Relaxed structures: amorphous SiO2/HfO2 with an oxide layer of 75% Ca and 25% Tm

Each slab has the added oxide between SiO2 below and HfO2 above. Learned potentials melted, quenched and relaxed it. DFT then relaxed only its middle, for up to 12 steps.

A slab (Ca6Hf24O105Si24Tm2), relaxed in r2SCAN:
161
Lattice="10.5 0 0 0 10.5 0 0 0 29" pbc="T T F"
O 8.038 7.598 5.39
O 9.515 9.741 5.413
O 1.297 8.131 5.476
O 1.598 0.231 5.64
O 1.614 5.299 5.593
O 8.597 4.931 5.776
O 2.584 2.646 5.89
O 6.602 9.758 5.869
Si 8.099 9.102 6.02
Si 0.568 9.525 5.973
Si 1.216 6.733 6.317
O 4.185 0.449 6.351
O 0.085 3.268 6.388
Si 1.607 3.85 6.398
Si 8.619 6.443 6.354
Si 2.69 1.112 6.473
O 10.165 6.702 6.756
Si 9.147 3.828 6.852
O 7.977 2.748 7.018
Si 5.559 10.349 7.009
O 8.351 9.051 7.632
O 0.426 9.484 7.6
O 7.773 6.522 7.727
O 2.138 6.81 7.652
O 6.371 1.012 7.756
O 2.039 4.202 7.916
O 2.243 1.185 8.042
O 9.152 0.88 8.217
Si 7.746 1.691 8.213
O 5.19 9.317 8.241
O 9.245 4.48 8.36
Si 9.56 9.828 8.388
Si 2.451 5.575 8.664
Si 8.066 5.465 8.908
O 4.051 5.562 8.91
O 6.657 4.666 8.987
Si 2.402 0.934 9.651
O 7.673 2.216 9.732
O 9.403 9.113 9.795
Si 5.084 9.823 9.783
O 3.745 0.17 9.914
Ca 0.257 3.284 9.866
Si 5.31 5.082 9.887
O 1.573 5.61 10.014
O 2.436 2.458 10.252
O 8.701 5.89 10.321
O 1.155 0.195 10.375
O 6.226 0.244 10.405
O 5.056 8.44 10.534
O 4.618 3.885 10.72
O 5.897 6.165 10.945
Si 7.238 1.321 11.071
Si 8.878 9.251 11.323
O 8.525 0.346 11.478
Si 3.358 3.143 11.489
O 9.62 3.696 11.562
Si 6.024 7.662 11.574
O 7.536 8.334 11.603
Si 1.669 5.712 11.684
Si 9.161 5.242 11.844
Si 1.106 10.092 11.993
O 2.241 4.233 12.067
O 10.286 9.073 12.116
O 2.518 9.271 12.139
O 0.17 5.954 12.177
O 2.75 6.748 12.231
O 6.96 2.163 12.348
O 3.868 2.178 12.578
O 5.049 7.862 12.887
O 0.939 0.803 12.986
O 8.115 5.558 12.953
Si 3.329 8.103 12.969
Ca 9.376 1.895 13.178
Ca 5.492 2.89 13.934
O 3.227 8.339 14.516
O 9.133 3.39 14.895
O 8.655 0.836 14.999
O 7.436 8.022 15.028
Ca 0.871 4.071 15.097
Ca 2.212 0.395 15.181
Ca 8.161 5.708 15.26
O 4.096 1.877 15.445
Tm 5.306 7.874 15.354
O 5.669 5.744 15.706
Si 8.463 2.232 15.837
O 6.829 2.467 15.795
O 0.943 2.099 15.916
Tm 8.625 9.43 15.974
O 0.324 9.514 15.964
O 10.389 5.635 16.212
O 5.214 9.915 16.306
Hf 5.352 1.604 16.83
O 9.026 2.121 17.375
O 7.62 4.652 17.426
O 7.358 0.025 17.484
O 2.056 4.061 17.53
O 4.469 7.575 17.465
O 2.174 0.318 17.593
Hf 5.822 5.524 17.659
Hf 0.744 2.102 17.831
O 1.661 7.382 17.824
O 6.901 7.45 17.782
Hf 0.751 9.225 17.828
O 4.88 3.498 17.904
Hf 0.659 5.56 17.995
O 9.357 8.631 18.093
Hf 5.753 9.205 18.119
O 4.975 0.751 18.64
O 10.353 0.473 18.794
O 10.389 3.681 18.798
Hf 8.386 0.547 19.104
Hf 3.302 4 19.135
Hf 8.447 4.061 19.128
O 4.436 5.69 19.209
O 9.6 5.977 19.162
Hf 3.253 7.364 19.154
Hf 3.205 0.263 19.335
Hf 8.239 7.401 19.265
O 2.269 2.17 19.577
O 4.384 9.029 19.58
O 7.527 2.261 19.674
O 2.003 5.631 19.721
O 7.131 5.643 19.743
O 1.895 9.156 19.711
O 7.283 9.285 19.739
O 3.186 0.445 21.371
O 8.437 0.444 21.375
O 3.184 3.944 21.373
O 8.436 3.944 21.377
O 3.186 7.444 21.37
O 8.438 7.443 21.375
O 0.658 0.444 21.563
O 5.908 0.445 21.567
O 0.656 3.945 21.568
O 5.906 3.942 21.567
O 0.657 7.445 21.567
O 5.91 7.443 21.566
Hf 1.772 2.196 21.854
Hf 7.024 2.195 21.86
Hf 1.771 5.696 21.854
Hf 7.023 5.692 21.858
Hf 1.773 9.194 21.852
Hf 7.024 9.194 21.857
Hf 4.436 0.443 22.957
Hf 9.689 0.443 22.958
Hf 4.435 3.942 22.958
Hf 9.686 3.943 22.961
Hf 4.436 7.443 22.954
Hf 9.687 7.444 22.96
O 3.141 2.196 23.329
O 8.393 2.196 23.334
O 3.14 5.699 23.328
O 8.391 5.695 23.333
O 3.142 9.197 23.327
O 8.392 9.197 23.332
O 0.334 2.192 23.381
O 5.583 2.193 23.384
O 0.334 5.694 23.382
O 5.581 5.692 23.38
O 0.335 9.194 23.38
O 5.583 9.192 23.38

A slab (Ca6Hf24O105Si24Tm2), relaxed in r2SCAN:
161
Lattice="10.5 0 0 0 10.5 0 0 0 29" pbc="T T F"
O 3.55 8.438 5.316
O 6.117 7.909 5.377
O 8.722 7.001 5.548
O 0.806 8.001 5.51
O 2.307 5.9 5.757
Si 2.321 7.546 5.938
O 5.354 0.035 5.975
O 6.654 5.325 6.018
Si 4.986 8.916 6.002
Si 7.18 6.887 6.108
O 6.625 2.439 6.38
Si 10.06 7.42 6.414
O 7.717 10.283 6.844
Si 6.469 0.862 6.9
O 0.992 3.598 6.951
Si 6.401 3.985 6.961
Si 1.484 5.181 7.005
O 0.138 6.085 7.175
O 4.889 4.062 7.53
O 9.618 8.591 7.466
O 7.299 7.582 7.594
O 2.421 7.739 7.553
O 4.834 8.659 7.609
Si 8.091 9.01 7.831
O 7.447 4.266 8.16
O 2.571 5.163 8.231
Si 1.266 2.675 8.286
O 0.709 1.144 8.398
Si 3.432 8.661 8.403
O 2.777 10.134 8.396
O 6.251 1.048 8.525
O 2.889 2.609 8.477
Si 3.678 4.028 8.597
O 6.001 6.251 9.342
O 7.773 9.574 9.293
Si 1.539 0.149 9.373
O 0.533 3.5 9.482
Si 7.217 5.151 9.492
Si 7.127 0.491 9.767
O 8.68 5.627 9.835
O 3.96 8.005 9.836
O 0.391 9.652 9.85
O 4.138 4.031 10.143
O 8.272 1.538 10.195
Si 5.228 7.17 10.46
O 2.177 0.857 10.714
O 9.715 7.669 10.651
O 6.66 4.287 10.78
Si 0.39 3.937 11.019
O 6.345 0.103 11.174
Si 9.39 6.223 11.178
O 6.359 8.055 11.205
Si 10.225 9.064 11.229
O 0.365 5.498 11.306
Si 5.099 4.481 11.359
Si 8.933 1.879 11.638
O 9.387 3.464 11.555
O 4.755 6.074 11.589
O 8.701 9.62 11.734
O 10.345 1.137 11.878
O 1.514 3.149 11.868
Si 7.132 9.288 11.895
Si 1.432 1.517 12.004
O 8.444 6.02 12.449
O 0.774 9.068 12.376
O 5.29 3.706 12.74
O 7.91 1.958 12.869
Tm 7.593 4.163 13.053
Ca 5.576 1.182 13.435
O 1.977 1.186 13.46
O 6.796 9.327 13.481
Ca 0.556 9.276 14.462
O 8.766 4.38 14.797
O 8.893 10.279 14.906
O 6.458 2.338 15.041
Si 7.622 9.319 14.981
O 3.96 0.397 15.172
O 0.174 7.245 15.211
O 3.829 3.2 15.285
O 2.996 7.919 15.299
Hf 2.374 1.72 15.355
Ca 8.827 2.097 15.39
Ca 4.059 5.825 15.383
O 7.951 7.771 15.518
Hf 9.287 6.057 15.738
Si 5.303 2.999 15.939
O 0.945 3.13 15.887
O 6.384 9.942 15.86
O 1.125 0.299 16.116
O 5.438 7.381 16.095
Hf 4.313 9.108 16.063
O 5.799 4.511 16.296
Ca 1.561 7.396 17.016
O 0.154 5.589 17.252
O 5.21 2.253 17.411
O 8.004 5.832 17.443
O 2.926 5.457 17.483
Hf 6.864 7.601 17.473
Hf 1.401 3.992 17.611
O 2.99 9.376 17.636
O 2.482 2.043 17.716
O 7.904 2.444 17.658
O 8.06 9.325 17.708
Tm 6.614 0.502 17.907
Hf 1.365 0.127 18.062
O 5.471 8.992 18.142
Hf 6.662 4.333 18.154
O 0.407 8.812 18.476
O 5.72 6.188 18.603
O 10.23 0.758 18.94
O 0.001 3.579 18.95
Hf 3.914 2.258 19.218
Hf 9.043 2.333 19.341
Hf 3.902 5.647 19.292
Ca 9.478 5.746 19.259
Hf 9.154 9.348 19.315
O 5.086 0.647 19.445
O 5.122 3.897 19.392
Hf 4.001 9.375 19.405
O 2.616 4.004 19.706
O 3.073 7.493 19.736
O 8.119 7.626 19.717
O 2.58 0.429 19.786
O 7.868 0.536 19.791
O 7.901 4.053 19.788
O 3.869 9.271 21.447
O 3.866 2.281 21.453
O 9.115 2.279 21.451
O 3.867 5.77 21.451
O 9.116 5.775 21.451
O 9.122 9.273 21.451
O 1.336 2.274 21.642
O 6.587 2.276 21.645
O 1.337 5.773 21.642
O 6.588 5.773 21.648
O 1.342 9.274 21.65
O 6.593 9.272 21.64
Hf 2.453 0.525 21.932
Hf 7.705 0.525 21.928
Hf 2.457 4.025 21.934
Hf 7.705 4.024 21.934
Hf 2.456 7.522 21.929
Hf 7.708 7.523 21.933
Hf 5.119 2.274 23.038
Hf 10.367 2.274 23.036
Hf 5.119 5.772 23.039
Hf 10.37 5.773 23.037
Hf 5.121 9.271 23.031
Hf 10.369 9.273 23.038
O 3.822 0.526 23.403
O 9.07 0.527 23.404
O 3.823 4.031 23.412
O 9.074 4.031 23.409
O 3.826 7.524 23.402
O 9.076 7.526 23.409
O 1.012 0.525 23.461
O 6.263 0.521 23.453
O 1.017 4.021 23.459
O 6.267 4.02 23.463
O 1.018 7.521 23.459
O 6.268 7.525 23.46

A slab (Ca6Hf24O105Si24Tm2), relaxed in r2SCAN:
161
Lattice="10.5 0 0 0 10.5 0 0 0 29" pbc="T T F"
O 10.174 3.996 5.445
O 0.719 6.55 5.513
O 10.313 9.225 5.606
O 7.575 3.194 5.747
O 9.475 1.37 5.837
O 2.319 4.42 5.824
O 6.128 1.006 5.923
O 4.923 3.544 6.098
Si 0.816 5 6.078
Si 9.132 2.937 6.154
Si 0.765 8.012 6.217
O 2.261 8.677 6.277
Si 6.217 2.586 6.424
O 4.152 6.164 6.366
Si 10.264 0.127 6.49
O 5.412 8.695 6.5
Si 3.755 4.588 6.597
O 3.888 0.28 6.677
O 1.303 0.606 6.706
Si 5.433 10.312 6.818
Si 2.505 10.096 7.079
Si 4.936 7.294 7.242
O 0.504 5.069 7.676
O 6.242 6.45 7.69
O 9.269 3.171 7.758
O 0.287 7.834 7.761
O 6.409 2.52 8.05
O 9.679 10.195 7.953
O 8.171 8.088 8.111
O 3.454 4.271 8.16
O 6.099 10.469 8.3
Si 9.75 4.507 8.543
O 4.032 7.667 8.547
Si 9.619 8.668 8.511
O 8.523 5.543 8.669
Si 7.463 6.754 8.682
O 2.544 9.824 8.671
Si 6.594 1.3 9.111
O 4.681 1.769 9.428
Si 4.258 3.327 9.461
Si 3.318 8.716 9.55
O 10.363 4.185 9.956
O 9.854 8.477 10.082
O 6.841 6.9 10.166
O 5.635 3.964 10.263
O 7.224 1.734 10.471
O 2.375 7.845 10.544
O 3.064 3.668 10.551
O 4.243 9.603 10.57
Si 6.907 3.345 11.316
Si 10.127 3.836 11.515
O 8.563 3.353 11.58
O 3.056 1.375 11.744
Si 9.576 8.278 11.655
O 0.812 2.71 11.819
Si 7.05 6.576 11.763
Si 3.79 10.481 11.848
Si 2.433 2.879 11.864
Ca 4.247 5.374 12.018
O 8.586 7.059 12.021
O 6.826 4.968 12.085
O 8.875 9.636 12.141
Si 2.114 7.966 12.152
O 10.492 5.078 12.432
O 0.51 8.079 12.429
O 6.075 2.665 12.634
O 5.853 7.21 12.608
O 2.614 9.537 12.593
O 5.091 0.075 12.839
O 2.944 6.934 13.003
O 3.055 3.734 13.073
Si 6.019 1.279 13.526
O 7.556 0.839 13.595
Si 8.711 10.218 13.644
O 10.126 0.368 14.062
Ca 5.004 8.302 14.331
Ca 7.127 4.208 14.416
Tm 10.185 5.356 14.45
O 9.184 3.47 14.632
Hf 1.586 10.193 14.579
O 2.045 1.53 14.657
O 8.208 9.086 14.664
O 8.216 6.099 14.814
O 5.436 1.543 14.991
Ca 3.603 3.028 15.118
O 2.943 8.962 15.269
Tm 0.011 2.201 15.507
O 0.017 7.354 15.462
O 5.327 4.419 15.766
Hf 8.585 7.619 15.956
O 0.872 4.215 16.103
O 6.375 7.776 16.315
O 0.691 0.15 16.355
Ca 1.943 7.358 16.518
Ca 5.574 0.89 17.29
O 3.955 2.577 17.524
O 9.084 5.932 17.562
O 3.89 6.026 17.62
O 9.081 9.156 17.628
O 9.782 2.438 17.667
Hf 5.314 4.196 17.66
O 4.545 9.351 17.839
Hf 0.107 4.528 17.923
O 6.844 2.969 18
Hf 5.387 7.479 17.954
Hf 0.314 10.204 18.152
O 1.206 6.166 18.342
O 1.636 8.78 18.342
O 6.384 5.673 18.512
O 7.162 0.584 18.857
O 1.85 0.75 19.026
Hf 8.358 2.265 19.077
O 1.646 3.865 19.163
Hf 3.008 2.368 19.286
Hf 2.824 5.729 19.328
Hf 8.172 6.138 19.311
O 6.822 7.915 19.308
Hf 3.215 9.557 19.285
Hf 8.092 9.416 19.351
O 9.569 0.529 19.733
O 4.203 4.164 19.713
O 9.186 4.236 19.657
O 4.283 0.767 19.81
O 3.928 7.592 19.76
O 9.362 7.693 19.866
O 3.001 2.425 21.42
O 8.252 2.427 21.425
O 2.993 5.911 21.423
O 8.243 5.911 21.425
O 3 9.415 21.422
O 8.252 9.415 21.423
O 0.276 2.417 21.615
O 5.526 2.42 21.618
O 0.269 5.913 21.619
O 5.519 5.919 21.624
O 0.276 9.412 21.611
O 5.522 9.416 21.619
Hf 4.411 0.669 21.907
Hf 9.662 0.664 21.905
Hf 4.405 4.168 21.91
Hf 9.652 4.164 21.911
Hf 4.405 7.666 21.91
Hf 9.657 7.662 21.907
Hf 1.743 2.416 23.003
Hf 6.994 2.419 23.007
Hf 1.738 5.912 23.007
Hf 6.989 5.917 23.011
Hf 1.742 9.412 23.003
Hf 6.992 9.416 23.005
O 0.595 0.662 23.43
O 3.034 0.668 23.371
O 5.845 0.668 23.433
O 8.285 0.669 23.372
O 0.588 4.163 23.437
O 3.029 4.165 23.381
O 5.838 4.168 23.439
O 8.279 4.168 23.386
O 0.591 7.665 23.435
O 3.03 7.664 23.378
O 5.841 7.671 23.44
O 8.282 7.664 23.376

A slab (Ca6Hf24O105Si24Tm2), relaxed in r2SCAN:
161
Lattice="10.5 0 0 0 10.5 0 0 0 29" pbc="T T F"
O 3.506 0.895 5.436
O 6.03 0.002 5.563
O 0.724 1.404 5.587
O 8.492 1.073 5.664
O 3.828 8.836 5.875
Si 4.524 10.298 6.099
Si 2.151 1.126 6.319
Si 9.848 1.529 6.444
O 1.508 7.546 6.437
Si 7.138 0.727 6.509
O 4.62 3.964 6.548
O 7.426 4.479 6.492
O 1.972 4.996 6.645
O 9.909 5.659 6.727
O 9.697 3.078 6.85
Si 2.565 8.672 6.92
O 1.912 10.171 7.041
O 6.497 2.115 7.08
Si 0.924 6.165 7.111
O 2.488 2.455 7.215
Si 6.124 3.7 7.151
Si 3.104 3.962 7.216
Si 8.919 4.444 7.198
O 4.598 0.019 7.737
O 7.571 10.186 7.693
O 9.974 0.565 7.757
O 3.237 8.404 8.394
Si 8.942 10.105 8.575
O 6.092 4.233 8.695
O 3.309 4.565 8.681
O 0.801 6.593 8.68
O 8.658 4.427 8.817
O 9.435 8.549 8.809
Si 4.135 9.627 9.022
Si 0.05 7.696 9.592
Si 7.353 4.054 9.728
O 3.276 0.164 9.941
O 7.259 2.432 10.03
O 5.226 8.942 9.967
O 9.174 0.14 10.091
O 0.887 8.946 10.237
Si 3.095 4.325 10.268
O 2.811 2.736 10.444
O 1.734 5.047 10.786
Si 2.536 1.216 10.874
O 10.093 6.768 10.871
Si 0 10.148 10.918
O 0.94 0.976 10.981
O 7.452 4.808 11.114
O 6.697 0.138 11.203
O 4.274 4.844 11.271
O 7.431 8.164 11.324
Si 6.174 9.094 11.293
Si 6.767 1.704 11.375
Si 0.616 5.772 11.686
O 5.297 2.196 11.874
O 9.996 9.664 12.36
O 2.969 1.108 12.457
O 10.246 4.669 12.463
O 7.805 2.086 12.576
O 1.333 6.801 12.736
O 5.278 9.003 12.703
Si 4.506 4.796 12.905
Ca 8.786 7.664 12.87
Tm 8.124 4.152 12.977
Si 4.247 1.943 13.074
O 3.604 3.449 13.364
O 5.965 4.589 13.538
Tm 8.906 0.487 13.553
Ca 1.272 3.263 13.579
O 3.741 6.047 13.629
O 6.878 7.333 14.046
Si 2.275 6.625 14.091
Si 6.128 8.731 14.101
O 7.25 9.939 14.212
O 4.688 1.182 14.37
O 9.842 2.364 14.479
O 8.644 5.094 14.846
O 1.463 5.341 14.807
O 2.275 7.944 14.969
Ca 3.073 10.077 15.026
O 10.085 10.45 15.216
O 1.715 1.704 15.335
Ca 6.567 5.763 15.495
O 5.224 8.931 15.468
Si 0.138 1.395 15.575
O 9.332 7.62 15.713
Hf 10.234 5.855 15.754
Ca 6.15 0.607 15.857
O 10.3 1.77 17.145
Ca 2.224 3.085 17.245
O 4.226 1.744 17.289
O 10.341 4.451 17.256
O 0.722 6.793 17.314
O 7.008 7.184 17.294
O 7.194 1.944 17.392
O 4.068 4.45 17.436
O 3.547 9.689 17.408
O 7.219 9.738 17.414
O 7.188 4.461 17.513
O 3.723 7.158 17.48
Hf 8.877 8.441 17.469
O 0.247 9.441 17.634
Hf 5.361 8.373 17.702
Hf 8.858 3.145 17.888
Hf 2.008 8.282 17.895
Hf 5.516 3.126 18.012
O 9.035 6.922 18.835
Hf 3.713 0.568 18.948
O 1.94 1.563 18.866
Hf 0.246 0.461 18.99
Hf 0.352 5.684 19.007
Hf 3.736 5.744 18.987
Hf 7.216 5.905 18.993
Hf 7.261 0.505 19.058
O 5.476 6.958 19.246
O 8.991 1.703 19.28
O 1.963 4.426 19.327
O 5.449 9.652 19.341
O 5.529 1.699 19.445
O 2.003 6.962 19.411
O 8.9 9.662 19.427
O 8.993 4.422 19.472
O 5.508 4.455 19.541
O 2.003 9.637 19.497
O 0.235 0.309 21.124
O 3.73 0.307 21.128
O 7.234 0.308 21.129
O 0.236 5.558 21.12
O 3.722 5.559 21.12
O 7.226 5.557 21.116
O 0.236 3.031 21.322
O 3.733 3.031 21.32
O 7.238 3.032 21.318
O 0.23 8.283 21.315
O 3.729 8.282 21.321
O 7.231 8.282 21.312
Hf 1.984 4.149 21.608
Hf 5.483 4.148 21.602
Hf 8.987 4.146 21.605
Hf 1.979 9.399 21.608
Hf 5.481 9.399 21.612
Hf 8.982 9.399 21.608
Hf 0.236 1.56 22.712
Hf 3.735 1.562 22.711
Hf 7.236 1.565 22.711
Hf 0.229 6.813 22.705
Hf 3.727 6.81 22.705
Hf 7.228 6.812 22.701
O 1.982 0.268 23.083
O 5.484 0.269 23.085
O 8.989 0.269 23.081
O 1.986 2.711 23.139
O 5.487 2.711 23.131
O 8.985 2.712 23.138
O 1.98 5.519 23.082
O 5.477 5.519 23.071
O 8.98 5.521 23.072
O 1.976 7.962 23.135
O 5.481 7.959 23.133
O 8.977 7.961 23.132

A slab (Ca6Hf24O105Si24Tm2), relaxed in r2SCAN:
161
Lattice="10.5 0 0 0 10.5 0 0 0 29" pbc="T T F"
O 4.682 3.587 5.409
O 3.889 1.062 5.494
O 7.399 4.626 5.521
O 5.248 6.187 5.487
O 4.439 8.883 5.584
O 2.062 2.992 5.846
O 0.279 1.008 5.926
Si 5.783 4.693 5.905
Si 3.622 2.554 6.133
O 9.86 3.636 6.098
O 8.658 9.953 6.182
O 9.553 6.292 6.255
Si 5.192 7.603 6.282
Si 4.602 10.347 6.291
Si 0.587 2.57 6.418
Si 8.778 4.847 6.422
O 6.201 0.14 6.458
O 6.732 8.081 6.559
O 0.325 8.695 6.693
Si 10.162 10.208 6.723
Si 7.301 9.563 6.961
Si 10.303 7.266 7.347
O 5.727 4.439 7.497
O 4.367 7.405 7.652
O 3.867 2.398 7.752
O 4.069 10.345 7.836
O 0.714 2.523 8.034
O 8.222 4.952 7.968
O 1.017 6.368 7.963
O 10.142 0.188 8.277
O 9.318 7.638 8.591
O 7.586 9.566 8.564
Si 6.739 4.906 8.655
Si 4.22 1.172 8.778
Si 10.347 1.604 9.045
Si 4.479 6.776 9.125
O 8.963 2.386 9.24
O 3.273 5.701 9.27
O 5.925 6.097 9.405
Si 1.722 6.213 9.396
Si 8.46 8.635 9.593
O 5.496 0.96 9.727
O 3.029 1.528 9.826
O 6.864 3.805 9.848
O 1.84 7.669 10.107
O 4.361 7.936 10.279
Si 7.983 2.794 10.435
O 0.914 5.207 10.38
O 0.535 1.349 10.499
O 7.576 7.687 10.582
O 9.373 9.39 10.68
Si 2.09 1.027 11.014
Si 2.943 8.426 11.024
O 2.47 9.95 11.102
O 7.494 1.448 11.158
Si 5.899 1.17 11.319
O 8.778 3.507 11.636
O 5.164 2.348 12.036
Si 0.915 5.597 11.973
Ca 6.124 6.691 12.018
O 0.335 7.037 12.225
Tm 9 7.987 12.213
O 5.855 10.302 12.23
O 2.085 1.79 12.421
O 3.249 7.992 12.541
O 2.39 5.358 12.564
O 8.158 5.872 12.761
O 0.062 4.518 12.871
Ca 10.406 1.977 12.999
Ca 3.672 3.504 12.98
Si 8.861 4.464 12.959
O 4.767 5.688 13.569
O 7.095 8.423 13.587
Si 6.144 9.755 13.72
Hf 3.185 6.647 13.929
O 9.746 8.794 14.127
O 8.838 3.597 14.298
O 4.729 9.475 14.455
O 7.077 0.052 14.841
O 1.094 6.613 14.84
O 2.568 3.689 15.005
Si 0.466 8.103 15.007
O 1.69 9.148 14.976
Ca 0.354 4.464 15.193
O 0.64 1.972 15.298
Hf 8.191 8.874 15.531
Si 2.169 2.327 15.735
O 3.336 1.171 15.815
O 3.561 7.4 15.95
Hf 3.405 9.531 15.868
O 7.108 7.474 16.306
O 10.027 8.006 16.365
Ca 6.804 1.3 16.817
O 8.478 10.11 17.206
O 2.018 2.546 17.401
Ca 10.262 1.356 17.458
O 1.634 5.147 17.484
O 5.12 5.095 17.527
O 4.8 10.093 17.454
Hf 3.389 6.314 17.633
O 1.936 10.308 17.57
O 8.631 5.514 17.759
O 8.248 2.599 17.856
Hf 6.739 6.406 17.897
O 5.213 2.297 18.008
Tm 0.053 6.595 17.963
Hf 3.491 1.23 18.113
O 2.07 7.615 18.413
O 4.869 7.415 18.531
O 10.477 2.825 19.129
Hf 1.625 3.861 19.146
Hf 8.773 3.972 19.107
O 7.197 8.015 19.072
Hf 4.981 3.884 19.187
O 10.167 8.19 19.217
Hf 5.343 9.202 19.205
Hf 1.443 9.299 19.213
Hf 8.621 9.477 19.16
O 6.862 0.026 19.65
O 10.343 0.128 19.598
O 3.269 2.638 19.583
O 6.813 4.914 19.596
O 3.39 5.213 19.569
O 10.485 5.262 19.69
O 3.452 10.275 19.677
O 1.631 4.043 21.311
O 5.13 4.043 21.311
O 8.625 4.045 21.314
O 1.641 9.293 21.308
O 5.142 9.293 21.312
O 8.636 9.295 21.308
O 1.633 1.323 21.501
O 5.135 1.321 21.508
O 8.634 1.325 21.505
O 1.635 6.572 21.506
O 5.137 6.572 21.508
O 8.636 6.573 21.506
Hf 3.384 0.208 21.791
Hf 6.885 0.208 21.794
Hf 10.383 0.21 21.787
Hf 3.385 5.459 21.792
Hf 6.884 5.458 21.796
Hf 10.384 5.459 21.794
Hf 1.631 2.794 22.895
Hf 5.131 2.796 22.897
Hf 8.631 2.795 22.898
Hf 1.638 8.046 22.893
Hf 5.139 8.046 22.898
Hf 8.638 8.046 22.895
O 6.883 1.648 23.322
O 10.383 1.647 23.318
O 3.379 1.651 23.317
O 3.38 4.093 23.269
O 6.874 4.09 23.272
O 10.376 4.09 23.268
O 3.386 6.902 23.317
O 6.888 6.898 23.323
O 10.388 6.9 23.322
O 3.389 9.344 23.269
O 6.89 9.342 23.271
O 10.387 9.342 23.261

A slab (Ca6Hf24O105Si24Tm2), relaxed in r2SCAN:
161
Lattice="10.5 0 0 0 10.5 0 0 0 29" pbc="T T F"
O 6.337 0.711 5.448
O 6.951 3.549 5.378
O 4.456 2.57 5.749
O 8.089 6.135 5.704
O 9.718 8.455 5.761
Si 6.037 2.273 5.89
O 7.079 8.586 5.93
O 1.895 8.942 5.912
O 0.237 0.528 6.055
Si 8.378 7.651 6.296
O 2.039 2.406 6.385
Si 7.242 4.876 6.351
O 3.613 6.975 6.44
Si 0.393 9.435 6.354
O 4.548 9.423 6.42
Si 6.135 9.835 6.369
O 5.799 5.492 6.744
Si 3.227 8.515 6.767
O 9.952 2.892 6.876
Si 0.662 1.818 6.961
Si 3.451 2.865 7.004
O 3.433 4.455 7.286
Si 4.321 5.8 7.31
O 6.229 2.314 7.487
O 8.01 4.345 7.695
O 8.595 7.397 7.883
O 6.647 10.227 7.867
O 0.296 9.447 7.967
Si 8.977 3.139 8.159
O 2.76 8.645 8.341
O 3.767 2.085 8.422
Si 6.831 1.205 8.488
O 0.946 1.65 8.572
O 8.358 1.677 8.59
O 4.397 6.359 8.807
Si 1.286 8.733 9.029
O 0.512 7.299 9.205
Si 9.348 7.373 9.348
O 9.873 3.403 9.539
O 5.928 1.388 9.837
Si 4.361 1.807 9.88
Si 0.773 2.61 9.862
O 1.764 3.873 10.194
O 8.884 6.079 10.241
O 8.876 8.668 10.198
O 1.24 9.628 10.307
O 3.563 0.507 10.396
Si 4.807 6.453 10.38
O 6.25 5.721 10.551
O 4.101 2.979 10.968
Si 2.092 0.222 11.078
O 1.14 1.584 11.1
O 3.674 5.533 11.166
O 4.661 7.834 11.156
Si 2.966 4.103 11.282
Si 7.648 5.953 11.364
Si 8.319 8.831 11.757
O 7.303 10.013 11.937
O 7.539 7.408 12.095
Ca 5.164 9.786 12.099
O 8.073 4.879 12.448
O 2.567 9.982 12.377
Ca 10.38 4.984 12.489
O 1.264 7.063 12.542
O 2.255 4.192 12.748
O 9.64 8.841 12.736
Ca 3.435 7.186 13.116
Si 0.131 7.726 13.463
O 2.831 1.949 13.823
O 9.814 6.461 14.019
Si 2.003 3.279 14.15
O 0.365 3.171 14.21
O 4.131 9.218 14.324
Tm 2.133 10.458 14.32
O 4.821 6.393 14.718
O 0.743 8.66 14.692
Ca 7.9 5.817 14.765
O 2.583 3.948 15.497
Ca 4.604 2.474 15.641
O 0.626 0.697 15.67
O 8.574 0.683 15.666
O 5.846 0.254 15.761
Hf 9.823 2.332 15.818
O 8.504 3.791 15.837
Si 4.512 9.825 15.791
O 3.358 0.496 15.948
O 8.439 8.073 15.976
Hf 9.802 9.543 15.996
O 5.912 4.446 16.151
Si 5.031 5.812 16.165
O 4.061 8.919 17.064
O 3.694 5.696 17.159
Hf 7.2 0.589 17.322
O 5.897 6.651 17.304
O 0.72 2.678 17.378
O 0.865 9.283 17.419
O 6.097 2.306 17.49
Tm 2.076 0.771 17.625
O 3.403 2.496 17.609
O 0.886 5.726 17.55
O 8.399 5.813 17.618
Ca 2.287 7.537 17.553
Hf 7.543 3.941 17.686
Hf 2.287 4.217 17.701
O 8.684 2.092 17.842
Hf 7.626 7.719 17.821
O 6.402 9.336 17.797
O 8.881 9.833 17.907
Hf 10.07 5.855 19.041
O 3.714 0.465 19.088
Hf 4.819 2.346 19.106
Hf 4.873 5.965 19.134
Hf 4.873 9.283 19.094
Hf 10.183 2.554 19.177
Hf 10.345 9.2 19.18
O 8.961 4.124 19.299
O 3.674 4.28 19.282
O 3.751 7.593 19.301
O 9.041 7.63 19.264
O 6.237 4.17 19.389
O 0.693 0.668 19.469
O 6.287 0.721 19.528
O 1.03 4.065 19.54
O 6.324 7.542 19.622
O 1.006 7.586 19.573
O 5.102 2.377 21.222
O 10.353 2.376 21.215
O 5.102 5.876 21.222
O 10.353 5.877 21.216
O 5.103 9.375 21.221
O 10.354 9.375 21.217
O 2.38 2.371 21.417
O 7.628 2.371 21.417
O 2.38 5.871 21.415
O 7.629 5.872 21.416
O 2.382 9.371 21.413
O 7.631 9.37 21.417
Hf 1.268 0.621 21.701
Hf 6.518 0.62 21.706
Hf 1.268 4.121 21.7
Hf 6.517 4.122 21.706
Hf 1.268 7.621 21.699
Hf 6.517 7.621 21.706
Hf 3.853 2.37 22.806
Hf 9.105 2.371 22.801
Hf 3.852 5.871 22.806
Hf 9.104 5.871 22.802
Hf 3.853 9.37 22.805
Hf 9.105 9.369 22.803
O 2.708 0.621 23.228
O 5.149 0.623 23.178
O 7.96 0.621 23.229
O 10.4 0.625 23.173
O 2.708 4.122 23.228
O 5.149 4.123 23.18
O 7.96 4.122 23.228
O 10.4 4.122 23.172
O 2.707 7.621 23.227
O 5.149 7.624 23.18
O 7.96 7.62 23.23
O 10.401 7.624 23.174
